Monoclinic CaMnBr6 from first principles

CaMnBr6 was built from CaMnCl6 (C2; itself a constructed crystal) by replacing Cl by Br.

Structure relaxed by r2SCAN+rVV10 in our DFT code. Also run on that structure: G0W0@r2SCAN (VASP). Relaxed separately: rVV10 (our DFT code).

Computing times, on virtual CPUs of a shared Intel Xeon server
Method | k-points | One run
r2SCAN+rVV10 (our DFT code) | 5×5×5 | 3 min on 4 CPUs
rVV10 (our DFT code) | 5×5×5 | 3.1 min on 2 CPUs
r2SCAN+rVV10 (our DFT code, second run) | 5×5×5 | 3.2 min on 2 CPUs
TASK (VASP) | 5×5×5 | not given
DD-r2SCANH (VASP) | 3×3×3 | not given
HSE06 (VASP) | 3×3×3 | not given
G0W0@r2SCAN (VASP) | 2×2×2 | not given
evGW0@r2SCAN (VASP) | 2×2×2 | not given
PBEsol+DMFT (w2dynamics) | 6×6×6 | not given
One run is the wall time to compute the 8-atom cell from scratch, at fixed geometry with those k-points, plus any analysis of its bands, orbitals and charges, which differs between methods. One run of DD-r2SCANH (VASP) leaves out the run for its permittivity. DMFT's k-points and times are for primitive cells, which can have fewer atoms, and one run covers its bands and all the iterations of its loop.

The G0W0@r2SCAN gap is rough, as its basis and k-mesh aren't fully converged. The formation energy's elemental references include the Br2 molecule and antiferromagnetic fcc Mn. Bulk CaMnBr6 was computed with parallel spins. At its relaxed geometry under rVV10, the lower of two antiparallel starts ends within 15 meV per magnetic atom, so the true order is left open.

data_CaMnBr6
_symmetry_space_group_name_H-M 'C2'
_symmetry_Int_Tables_number 5
_cell_length_a 6.792
_cell_length_b 11.748
_cell_length_c 6.458
_cell_angle_alpha 90
_cell_angle_beta 110.48
_cell_angle_gamma 90
loop_
_atom_site_label
_atom_site_fract_x
_atom_site_fract_y
_atom_site_fract_z
Br1 0.2301 0.1902 0.2476
Br2 0.2183 0.4829 0.243
Br3 0.2179 0.3281 0.7685
Ca1 0 0.0022 0
Mn1 0 0.334 0

Property | r2SCAN+rVV10 | G0W0@r2SCAN | rVV10
Band gap (eV) | 0.68 | 2.19 | 0.57
Formation energy (eV/atom) | −1.536 | n/a | −1.396
Spin moment per atom (μB) | 0.38 | n/a | 0.38
Volume per atom (Å³) | 30.17 | n/a | 30.06
Bulk modulus (GPa) | n/a | n/a | 15
Harmonic-mean electron mass (m_e) | 1.158 | n/a | 1.095

In r2SCAN+rVV10 the valence edge is mainly Br p; the conduction edge is mainly Br p and Mn d. The self-consistent evGW0@r2SCAN in the program VASP gives a band gap of 2.54 eV. Dynamical mean-field theory (PBEsol+DMFT in w2dynamics; U = 6.8 eV and J = 0.76 eV on Mn d; a static U of 3 eV on Br p) describes the paramagnet at 600 K. Such results depend on U and J, and a gap is typically 0.6 eV off. The paramagnet is an insulator, whose states are 1% Mn d just below the gap and 36% just above. It has a gap of about 1.0 eV and unscreened d moments of up to 3.4 μB.

At 0 K, r2SCAN+rVV10 finds no imaginary vibration at the zone centre.